Relaxed structures from a DFT study of an adlayer of (CH3)3CN on Mo/N-terminated β-Mo2N(001)

They can include metastable forms and reference structures, such as a clean host or a free molecule. Learned potentials proposed many of the starting structures, and made any amorphous part.

A slab (108 Mo and 54 N atoms), relaxed in rev-vdW-DF2 with the first 108 atoms held:
162
Lattice="12.7318 0 0 0 12.7318 0 0 0 30" pbc="T T F"
Mo 2.132 0 6
Mo 6.376 0 6
Mo 10.62 0 6
Mo 2.132 4.244 6
Mo 6.376 4.244 6
Mo 10.62 4.244 6
Mo 2.132 8.488 6
Mo 6.376 8.488 6
Mo 10.62 8.488 6
N 0.01 0 6.094
N 4.254 0 6.094
N 8.498 0 6.094
N 0.01 4.244 6.094
N 4.254 4.244 6.094
N 8.498 4.244 6.094
N 0.01 8.488 6.094
N 4.254 8.488 6.094
N 8.498 8.488 6.094
Mo 0.01 2.122 6.189
Mo 4.254 2.122 6.189
Mo 8.498 2.122 6.189
Mo 0.01 6.366 6.189
Mo 4.254 6.366 6.189
Mo 8.498 6.366 6.189
Mo 0.01 10.61 6.189
Mo 4.254 10.61 6.189
Mo 8.498 10.61 6.189
Mo 2.132 2.122 7.997
Mo 6.376 2.122 7.997
Mo 10.62 2.122 7.997
Mo 2.132 6.366 7.997
Mo 6.376 6.366 7.997
Mo 10.62 6.366 7.997
Mo 2.132 10.61 7.997
Mo 6.376 10.61 7.997
Mo 10.62 10.61 7.997
N 2.132 0 8.091
N 6.376 0 8.091
N 10.62 0 8.091
N 2.132 4.244 8.091
N 6.376 4.244 8.091
N 10.62 4.244 8.091
N 2.132 8.488 8.091
N 6.376 8.488 8.091
N 10.62 8.488 8.091
Mo 0.01 0 8.185
Mo 4.254 0 8.185
Mo 8.498 0 8.185
Mo 0.01 4.244 8.185
Mo 4.254 4.244 8.185
Mo 8.498 4.244 8.185
Mo 0.01 8.488 8.185
Mo 4.254 8.488 8.185
Mo 8.498 8.488 8.185
Mo 0.01 2.122 9.993
Mo 4.254 2.122 9.993
Mo 8.498 2.122 9.993
Mo 0.01 6.366 9.993
Mo 4.254 6.366 9.993
Mo 8.498 6.366 9.993
Mo 0.01 10.61 9.993
Mo 4.254 10.61 9.993
Mo 8.498 10.61 9.993
N 2.132 2.122 10.088
N 6.376 2.122 10.088
N 10.62 2.122 10.088
N 2.132 6.366 10.088
N 6.376 6.366 10.088
N 10.62 6.366 10.088
N 2.132 10.61 10.088
N 6.376 10.61 10.088
N 10.62 10.61 10.088
Mo 2.132 0 10.182
Mo 6.376 0 10.182
Mo 10.62 0 10.182
Mo 2.132 4.244 10.182
Mo 6.376 4.244 10.182
Mo 10.62 4.244 10.182
Mo 2.132 8.488 10.182
Mo 6.376 8.488 10.182
Mo 10.62 8.488 10.182
Mo 0.01 0 11.99
Mo 4.254 0 11.99
Mo 8.498 0 11.99
Mo 0.01 4.244 11.99
Mo 4.254 4.244 11.99
Mo 8.498 4.244 11.99
Mo 0.01 8.488 11.99
Mo 4.254 8.488 11.99
Mo 8.498 8.488 11.99
N 0.01 2.122 12.084
N 4.254 2.122 12.084
N 8.498 2.122 12.084
N 0.01 6.366 12.084
N 4.254 6.366 12.084
N 8.498 6.366 12.084
N 0.01 10.61 12.084
N 4.254 10.61 12.084
N 8.498 10.61 12.084
Mo 2.132 2.122 12.178
Mo 6.376 2.122 12.178
Mo 10.62 2.122 12.178
Mo 2.132 6.366 12.178
Mo 6.376 6.366 12.178
Mo 10.62 6.366 12.178
Mo 2.132 10.61 12.178
Mo 6.376 10.61 12.178
Mo 10.62 10.61 12.178
N 0.01 0 14.058
Mo 2.132 0 14.148
N 4.254 0 14.058
Mo 6.376 0 14.148
N 8.498 -0.001 14.059
Mo 10.619 0 14.148
N 0.01 4.244 14.058
Mo 2.132 4.244 14.149
N 4.254 4.244 14.058
Mo 6.376 4.244 14.148
N 8.498 4.244 14.058
Mo 10.62 4.244 14.148
N 0.01 8.488 14.058
Mo 2.132 8.488 14.148
N 4.254 8.488 14.058
Mo 6.376 8.488 14.148
N 8.498 8.488 14.059
Mo 10.619 8.488 14.148
Mo 0.01 2.122 14.262
Mo 4.254 2.122 14.262
Mo 8.498 2.122 14.263
Mo 0.01 6.366 14.262
Mo 4.254 6.366 14.262
Mo 8.498 6.366 14.262
Mo 0.009 10.61 14.262
Mo 4.255 10.61 14.262
Mo 8.498 10.61 14.262
Mo 2.132 2.122 15.969
Mo 6.375 2.122 15.966
Mo 10.62 2.122 15.966
Mo 2.132 6.366 15.968
Mo 6.375 6.366 15.966
Mo 10.62 6.366 15.966
Mo 2.132 10.61 15.965
Mo 6.376 10.61 15.969
Mo 10.619 10.61 15.969
Mo 0.01 -0.001 16.057
Mo 4.254 -0.001 16.057
Mo 8.498 0.002 16.058
Mo 0.01 4.244 16.058
Mo 4.254 4.244 16.058
Mo 8.498 4.244 16.058
Mo 0.01 8.489 16.057
Mo 4.254 8.489 16.057
Mo 8.498 8.486 16.058
N 2.132 -0.001 16.312
N 6.376 0.001 16.311
N 10.62 0.001 16.311
N 2.132 4.244 16.311
N 6.376 4.244 16.312
N 10.62 4.244 16.312
N 2.132 8.489 16.312
N 6.376 8.487 16.311
N 10.62 8.487 16.311
